Relaxed surfaces of BCo2Zn (P-6m2)

Miller indices refer to the conventional cell with roughly a = 2.6 Å, c = 6.8 Å. A slab's termination, or an adsorbate's site, needn't be the most stable one. Unless it was free, the lattice is the bulk crystal's, which may come from another functional.

A (0001) slab (2 B, 4 Co and 2 Zn atoms, net moment 3.9 μB), relaxed in r2SCAN with the first 3 atoms held:
8
Lattice="2.6153 0 0 -1.3076 2.2649 0 0 0 25.4717" pbc="T T F"
Zn 0 0 11.706
Co 0 1.51 13.766
B 0 0 15.084
Co 0 1.51 6.994
B 0 0 8.308
Co 0 1.51 9.645
Co 0 1.51 16.401
Zn 0 0 18.452

A (10-10) slab (5 B, 10 Co and 5 Zn atoms, net moment 11.2 μB), relaxed in r2SCAN with the first 8 atoms held:
20
Lattice="2.6153 0 0 0 6.7557 0 0 0 23.8345" pbc="T T F"
Co 0 1.318 10.03
Co 0 5.438 10.03
B 0 0 11.54
Zn 0 3.378 11.54
Co 1.308 1.318 12.295
Co 1.308 5.438 12.295
B 1.308 0 13.805
Zn 1.308 3.378 13.805
Zn 0 3.378 6.92
Co 1.308 1.415 7.77
Co 1.308 5.341 7.77
B 0 0 8.115
B 1.308 0 9.315
Zn 1.308 3.378 9.301
Co 0 1.335 14.543
Co 0 5.42 14.543
B 0 0 15.996
Zn 0 3.378 16.238
Co 1.308 1.289 16.772
Co 1.308 5.467 16.772

A (10-11) slab (5 B, 10 Co and 5 Zn atoms, net moment 10.9 μB), relaxed in r2SCAN with the first 8 atoms held:
20
Lattice="2.6153 0 0 1.3076 7.1253 0 0 0 23.7444" pbc="T T F"
Zn 1.308 2.483 10.231
Co 2.615 0.29 10.292
B 1.308 5.685 11.305
Co 2.615 4.196 11.602
Zn 2.615 1.763 12.379
Co 2.615 6.695 12.44
B 2.615 4.966 13.452
Co 1.308 3.476 13.749
Co 2.615 5.539 7.323
Zn 2.615 3.17 7.944
B 1.308 6.768 8.065
Co 1.308 1.078 8.198
B 2.615 6.381 9.217
Co 1.308 4.894 9.432
Zn 1.308 1.035 14.557
Co 1.308 5.975 14.572
B 1.308 4.224 15.643
Co 2.615 2.762 15.884
Co 2.615 5.336 16.635
Zn 2.615 0.391 16.782

A (20-21) slab (10 B, 20 Co and 10 Zn atoms, net moment 22.3 μB), relaxed in r2SCAN with the first 14 atoms held:
40
Lattice="2.6153 0 0 1.3076 13.7 0 0 0 25.0342" pbc="T T F"
Co 2.615 4.864 10.887
Zn 1.308 9.62 10.919
Co 2.615 7.464 11.323
B 1.308 12.951 11.477
Zn 2.615 2.583 12.036
Co 2.615 11.526 12.004
Co 1.308 0.426 12.44
B 2.615 5.914 12.594
Co 1.308 4.489 13.121
Zn 2.615 9.245 13.153
Co 1.308 7.089 13.557
B 2.615 12.577 13.711
Co 1.308 11.152 14.238
Zn 1.308 2.208 14.27
Zn 2.615 3.351 7.459
Co 2.615 12.198 7.57
Co 1.308 1.284 7.985
B 1.308 13.541 8.073
Zn 2.615 9.944 8.548
Co 1.308 5.131 8.64
Co 1.308 7.912 9.129
B 2.615 6.465 9.222
B 2.615 13.323 9.28
Co 1.308 11.885 9.742
Zn 1.308 2.952 9.827
Co 2.615 0.798 10.184
B 1.308 6.274 10.406
Co 2.615 0.052 14.688
B 1.308 5.534 14.816
Co 2.615 4.103 15.338
Zn 1.308 8.884 15.422
Co 2.615 6.736 15.745
B 1.308 12.166 15.951
Co 2.615 10.779 16.496
Zn 2.615 1.811 16.688
Co 2.615 13.343 16.857
B 2.615 5.213 16.988
Co 1.308 3.808 17.531
Zn 2.615 8.561 17.732
Co 1.308 6.388 17.959
